Relaxed structures from a DFT study of a free-standing 0.84 nm thick (001) film of NiSi (Pnma); 12 atomic layers, both faces Si-terminated and cut 0.59 Å above the next Ni layer, with 5.9 N atoms/nm² adsorbed in an ordered layer on the top face

They can include metastable forms, forms that only their symmetry keeps from distorting, and reference structures, such as a clean host or a free molecule. Many lattices were held, and may come from another functional.

A film (1 N, 6 Ni and 6 Si atoms), relaxed in PBEsol:
13
Lattice="3.3378 0 0 0 5.1166 0 0 0 22.4" pbc="T T F"
Si 2.5 3.425 7.851
Ni 0.831 4.911 8.235
Ni 0.831 2.39 8.902
Si 2.5 0.825 9.375
Si 0.831 4.091 10.392
Ni 2.5 2.506 10.943
Ni 2.5 5.075 11.61
Si 0.831 1.536 12.181
Si 2.5 3.39 13.163
Ni 0.831 4.95 13.68
Ni 0.831 2.42 14.3
Si 2.5 0.595 14.95
N 2.5 2.313 15.128

A film (1 N, 6 Ni and 6 Si atoms), relaxed in PBEsol:
13
Lattice="3.3378 0 0 0 5.1166 0 0 0 22.4" pbc="T T F"
Si 2.563 3.465 7.771
Ni 0.894 4.946 8.156
Ni 0.894 2.419 8.796
Si 2.563 0.852 9.307
Si 0.898 4.113 10.317
Ni 2.567 2.529 10.842
Ni 2.566 5.089 11.544
Si 0.898 1.591 12.111
Si 2.565 3.458 13.164
Ni 0.893 4.991 13.529
Ni 0.898 2.352 14.287
N 2.558 4.525 14.696
Si 2.565 1.08 15.041

A film (1 N, 6 Ni and 6 Si atoms), relaxed in PBEsol:
13
Lattice="3.3378 0 0 0 5.1166 0 0 0 22.4" pbc="T T F"
Si 2.503 3.654 7.764
Ni 0.834 0.022 8.17
Ni 0.834 2.623 8.829
Si 2.503 1.053 9.318
Si 0.834 4.321 10.325
Ni 2.503 2.736 10.874
Ni 2.503 0.187 11.553
Si 0.834 1.763 12.097
Si 2.503 3.635 13.104
Ni 0.834 0.063 13.588
Ni 0.834 2.608 14.24
Si 2.503 1.064 14.98
N 0.834 1.053 15.573

A film (1 N, 6 Ni and 6 Si atoms), relaxed in r2SCAN:
13
Lattice="3.3378 0 0 0 5.1166 0 0 0 22.4" pbc="T T F"
Si 2.503 3.669 7.721
Ni 0.834 0.026 8.156
Ni 0.834 2.637 8.793
Si 2.503 1.063 9.295
Si 0.834 4.315 10.298
Ni 2.503 2.724 10.884
Ni 2.503 0.171 11.539
Si 0.834 1.763 12.116
Si 2.503 3.634 13.118
Ni 0.834 0.068 13.61
Ni 0.834 2.605 14.25
Si 2.503 1.085 15.026
N 0.834 1.02 15.606
